Relaxed crystal structures

NaReO4 (I41/a), relaxed in r2SCAN:
{"group": "I4_1/a", "origin": 2, "cell": {"a": 5.347, "c": 11.569}, "sites": [["Na", "4b", 0, 0.25, 0.625], ["Re", "4a", 0, 0.25, 0.125], ["O", "16f", 0.1347, 0.0188, 0.2094]]}

LiReO4 (Cmcm), relaxed in r2SCAN:
{"group": "Cmcm", "cell": {"a": 5.781, "b": 8.566, "c": 6.442}, "sites": [["Li", "4a", 0, 0, 0], ["Re", "4c", 0, 0.3539, 0.25], ["O", "8g", 0.2448, 0.4721, 0.25], ["O", "8f", 0, 0.238, 0.0326]]}

LiReO4 (P-1), relaxed in r2SCAN:
{"group": "P-1", "cell": {"a": 6.908, "b": 8.411, "c": 9.674, "alpha": 96.76, "beta": 106.96, "gamma": 101.44}, "sites": [["Li", "2i", 0.0345, 0.1186, 0.2858], ["Li", "2i", 0.2547, 0.6986, 0.9104], ["Li", "2i", 0.4648, 0.3092, 0.5089], ["Re", "2i", 0.0243, 0.2938, 0.6218], ["Re", "2i", 0.2973, 0.4046, 0.1598], ["Re", "2i", 0.4946, 0.0073, 0.2441], ["O", "2i", 0.0181, 0.1199, 0.7011], ["O", "2i", 0.0576, 0.2789, 0.1469], ["O", "2i", 0.1376, 0.2767, 0.4837], ["O", "2i", 0.1606, 0.4673, 0.754], ["O", "2i", 0.2279, 0.6915, 0.456], ["O", "2i", 0.2513, 0.5686, 0.0766], ["O", "2i", 0.2707, 0.8729, 0.7574], ["O", "2i", 0.344, 0.9103, 0.0691], ["O", "2i", 0.3582, 0.1295, 0.3174], ["O", "2i", 0.4297, 0.297, 0.0719], ["O", "2i", 0.4456, 0.478, 0.3431], ["O", "2i", 0.4545, 0.1396, 0.6504]]}

LiReO4 (Cmcm), relaxed in HSE06:
{"group": "Cmcm", "cell": {"a": 5.837, "b": 8.627, "c": 6.752}, "sites": [["Li", "4a", 0, 0, 0], ["Re", "4c", 0, 0.3467, 0.25], ["O", "8g", 0.241, 0.463, 0.25], ["O", "8f", 0, 0.2317, 0.044]]}

LiReO4 (I41cd), relaxed in r2SCAN:
{"group": "I4_1cd", "cell": {"a": 13.67, "c": 7.536}, "sites": [["Li", "16b", 0.1078, 0.844, 0.072], ["Re", "16b", 0.1427, 0.1014, 0.0153], ["O", "16b", 0.1318, 0.9766, 0.9855], ["O", "16b", 0.0351, 0.1458, 0.1049], ["O", "16b", 0.1631, 0.1556, 0.811], ["O", "16b", 0.2375, 0.1262, 0.1585]]}

GeWO4 (Pnna), relaxed in r2SCAN:
{"group": "Pnna", "cell": {"a": 5.56, "b": 11.368, "c": 4.988}, "sites": [["Ge", "4c", 0.25, 0, 0.6704], ["W", "4d", 0.3376, 0.25, 0.25], ["O", "8e", 0.1283, 0.2973, 0.5002], ["O", "8e", 0.3993, 0.0994, 0.4026]]}

GeWO4 (P21/c), relaxed in r2SCAN:
{"group": "P2_1/n", "cell": {"a": 5.601, "b": 11.445, "c": 4.98, "beta": 89.72}, "sites": [["Ge", "4e", 0.2791, 0.9867, 0.6754], ["W", "4e", 0.3315, 0.2502, 0.2533], ["O", "4e", 0.1297, 0.2907, 0.524], ["O", "4e", 0.1172, 0.1983, 1.0226], ["O", "4e", 0.4118, 0.0962, 0.4041], ["O", "4e", 0.3709, 0.3963, 0.1034]]}

TaAsO4 (P21/c), relaxed in r2SCAN:
{"group": "P2_1/n", "cell": {"a": 5.576, "b": 11.778, "c": 4.907, "beta": 90.43}, "sites": [["As", "4e", 0.2899, 0.9763, 0.6661], ["Ta", "4e", 0.359, 0.2572, 0.2677], ["O", "4e", 0.1384, 0.2999, 0.5479], ["O", "4e", 0.1239, 0.198, 0.0338], ["O", "4e", 0.415, 0.0879, 0.4228], ["O", "4e", 0.375, 0.404, 0.0858]]}

NbAsO4 (P21/c), relaxed in r2SCAN:
{"group": "P2_1/n", "cell": {"a": 5.614, "b": 11.809, "c": 4.94, "beta": 88.79}, "sites": [["As", "4e", 0.2882, 0.9749, 0.6638], ["Nb", "4e", 0.3443, 0.254, 0.2574], ["O", "4e", 0.1415, 0.2978, 0.5544], ["O", "4e", 0.1241, 0.1966, 0.0386], ["O", "4e", 0.4157, 0.0875, 0.4254], ["O", "4e", 0.3702, 0.4031, 0.0856]]}

LiReO4 (C2/m), relaxed in r2SCAN:
{"group": "C2/m", "cell": {"a": 10.388, "b": 9.415, "c": 6.956, "beta": 105.7}, "sites": [["Li", "4h", 0, 0.1789, 0.5], ["Li", "4i", 0.8009, 0, 0.1423], ["Re", "4g", 0, 0.2531, 0], ["Re", "4i", 0.2725, 0, 0.4098], ["O", "4i", 0.1463, 0, 0.533], ["O", "4i", 0.2054, 0, 0.1541], ["O", "8j", 0.3673, 0.1508, 0.4744], ["O", "8j", 0.9636, 0.1528, 0.1885], ["O", "8j", 0.1375, 0.3567, 0.1035]]}

LiReO4 (P-1), relaxed in r2SCAN:
{"group": "P-1", "cell": {"a": 6.91, "b": 6.985, "c": 7.039, "alpha": 85.17, "beta": 78.9, "gamma": 76.88}, "sites": [["Li", "2i", 0.0092, 0.3091, 0.1769], ["Li", "2i", 0.3559, 0.3112, 0.7905], ["Re", "2i", 0.0925, 0.7677, 0.2743], ["Re", "2i", 0.4995, 0.7527, 0.742], ["O", "2i", 0.0121, 0.7493, 0.5205], ["O", "2i", 0.0341, 0.3675, 0.8389], ["O", "2i", 0.0456, 0.0081, 0.1889], ["O", "2i", 0.2983, 0.6378, 0.8227], ["O", "2i", 0.3231, 0.2931, 0.1052], ["O", "2i", 0.3501, 0.676, 0.2261], ["O", "2i", 0.3874, 0.3213, 0.4871], ["O", "2i", 0.403, 0.0023, 0.7363]]}
